Relaxed structures: Fm-3m NaI(100) on Fm-3m NaCl(100)

4 cells of NaI(100) on 5 of NaCl(100), with [01-1] along [01-3]; the film is strained by −2.7% and −2.7% in the plane and +1.4% along its normal. The learned potential PET-MAD placed the film on the substrate, for up to three pairs of terminations. DFT then relaxed up to 6 Å on each side of the interface, with the rest of the substrate held and the rest of the film rigid, and the same atoms of each slab alone.

The interface (35 Cl, 24 I and 59 Na atoms), relaxed in r2SCAN+rVV10:
118
Lattice="3.9255 7.8509 0 -7.8509 3.9255 0 0 0 50.4" pbc="T T F"
Cl -1.96 1.96 7.022
Cl -5.885 5.886 7.022
Cl -1.96 5.886 7.022
Cl 1.966 5.886 7.022
Cl -1.96 9.811 7.022
Na -7.848 3.925 7.129
Na -3.922 3.925 7.129
Na 0.003 3.924 7.129
Na -3.922 7.85 7.129
Na 0.003 7.85 7.129
Na -1.952 1.968 9.836
Na -5.877 5.893 9.836
Na -1.952 5.893 9.836
Na 1.974 5.893 9.836
Na -1.952 9.819 9.836
Cl -7.848 3.925 9.868
Cl -3.923 3.925 9.868
Cl 0.002 3.925 9.868
Cl -3.923 7.85 9.868
Cl 0.003 7.85 9.868
Na 0 0 12.635
Cl -1.963 1.963 12.635
Na -3.926 3.925 12.635
Na 0 3.925 12.635
Cl -5.888 5.888 12.635
Cl -1.963 5.888 12.635
Cl 1.963 5.888 12.635
Na -3.925 7.851 12.635
Na 0 7.851 12.635
Cl -1.963 9.814 12.635
Cl 0 0 15.41
Na -1.963 1.963 15.41
Cl -3.926 3.925 15.41
Cl 0 3.925 15.41
Na -5.888 5.888 15.41
Na -1.963 5.888 15.41
Na 1.963 5.888 15.41
Cl -3.925 7.851 15.41
Cl 0 7.851 15.41
Na -1.963 9.814 15.41
Na 0 0 18.186
Cl -1.963 1.963 18.186
Na -3.926 3.925 18.186
Na 0 3.925 18.186
Cl -5.888 5.888 18.186
Cl -1.963 5.888 18.186
Cl 1.963 5.888 18.186
Na -3.925 7.851 18.186
Na 0 7.851 18.186
Cl -1.963 9.814 18.186
Cl 3.922 7.848 20.915
Na -1.993 1.949 20.97
Cl -0.035 3.928 20.98
Cl -3.919 3.952 20.981
Na -5.901 5.906 20.972
Na -1.965 5.875 20.968
Na 1.969 5.859 20.969
Cl -3.896 7.832 20.975
Cl -0.015 7.808 20.974
Na -1.946 9.809 20.967
Na -3.921 11.773 23.601
Cl -2.023 1.914 23.722
Cl 2.014 5.825 23.71
Cl -5.923 5.942 23.727
Na 0.041 7.789 23.733
Na -3.865 7.88 23.746
Cl -1.904 9.844 23.712
Na -0.043 3.88 23.753
Na -3.961 3.969 23.752
Cl -1.952 5.875 24.066
Na -1.921 5.835 26.953
I -0.874 2.903 27.166
I -4.847 4.787 27.16
I 1.01 6.871 27.177
I -2.957 8.759 27.17
Na -5.843 7.79 27.303
Na 0.054 9.757 27.293
Na -3.882 11.716 27.408
Na -0.935 2.899 30.395
Na -4.837 4.848 30.393
I -1.914 5.829 30.382
Na 1.01 6.806 30.393
I -5.84 7.787 30.439
Na -2.893 8.752 30.392
I 0.051 9.76 30.44
I -3.875 11.717 30.468
I -0.93 2.882 33.63
I -4.856 4.845 33.63
Na -1.912 5.826 33.63
I 1.033 6.808 33.63
Na -5.837 7.789 33.63
I -2.893 8.771 33.63
Na 0.051 9.752 33.63
Na -3.874 11.715 33.63
Na -0.93 2.882 36.865
Na -4.856 4.845 36.865
I -1.912 5.826 36.865
Na 1.033 6.808 36.865
I -5.837 7.789 36.865
Na -2.893 8.771 36.865
I 0.051 9.752 36.865
I -3.874 11.715 36.865
I -0.928 2.885 40.053
I -4.853 4.848 40.053
Na -1.905 5.831 40.125
I 1.035 6.811 40.053
Na -5.831 7.794 40.125
I -2.891 8.774 40.053
Na 0.058 9.757 40.125
Na -3.868 11.719 40.125
Na -0.925 2.888 43.171
Na -4.85 4.851 43.171
Na 1.038 6.813 43.171
Na -2.887 8.776 43.171
I -1.907 5.831 43.377
I -5.832 7.794 43.377
I 0.056 9.757 43.377
I -3.869 11.72 43.377

The strained slab of Fm-3m NaI(100) alone (24 I and 24 Na atoms), relaxed in r2SCAN+rVV10:
48
Lattice="3.9255 7.8509 0 -7.8509 3.9255 0 0 0 30.24" pbc="T T F"
I -0.929 2.882 6.999
I -4.86 4.841 6.997
I 1.03 6.802 6.996
I -2.888 8.765 6.991
Na -1.92 5.82 7.196
Na -5.837 7.789 7.189
Na 0.056 9.744 7.192
Na -3.878 11.704 7.19
Na -0.924 2.884 10.221
Na -4.852 4.843 10.241
Na 1.037 6.798 10.234
Na -2.881 8.775 10.224
I -1.912 5.831 10.315
I -5.83 7.787 10.31
I 0.051 9.752 10.314
I -3.875 11.716 10.311
I -0.93 2.882 13.502
I -4.856 4.845 13.502
Na -1.912 5.826 13.502
I 1.033 6.808 13.502
Na -5.837 7.789 13.502
I -2.893 8.771 13.502
Na 0.051 9.752 13.502
Na -3.874 11.715 13.502
Na -0.93 2.882 16.737
Na -4.856 4.845 16.737
I -1.912 5.826 16.737
Na 1.033 6.808 16.737
I -5.837 7.789 16.737
Na -2.893 8.771 16.737
I 0.051 9.752 16.737
I -3.874 11.715 16.737
I -0.928 2.885 19.924
I -4.853 4.848 19.924
I 1.035 6.811 19.924
I -2.891 8.774 19.924
Na -1.905 5.831 19.997
Na -5.831 7.794 19.997
Na 0.058 9.757 19.997
Na -3.868 11.719 19.997
Na -0.925 2.888 23.043
Na -4.85 4.851 23.043
Na 1.038 6.813 23.043
Na -2.887 8.776 23.043
I -1.907 5.831 23.249
I -5.832 7.794 23.249
I 0.056 9.757 23.249
I -3.869 11.72 23.249
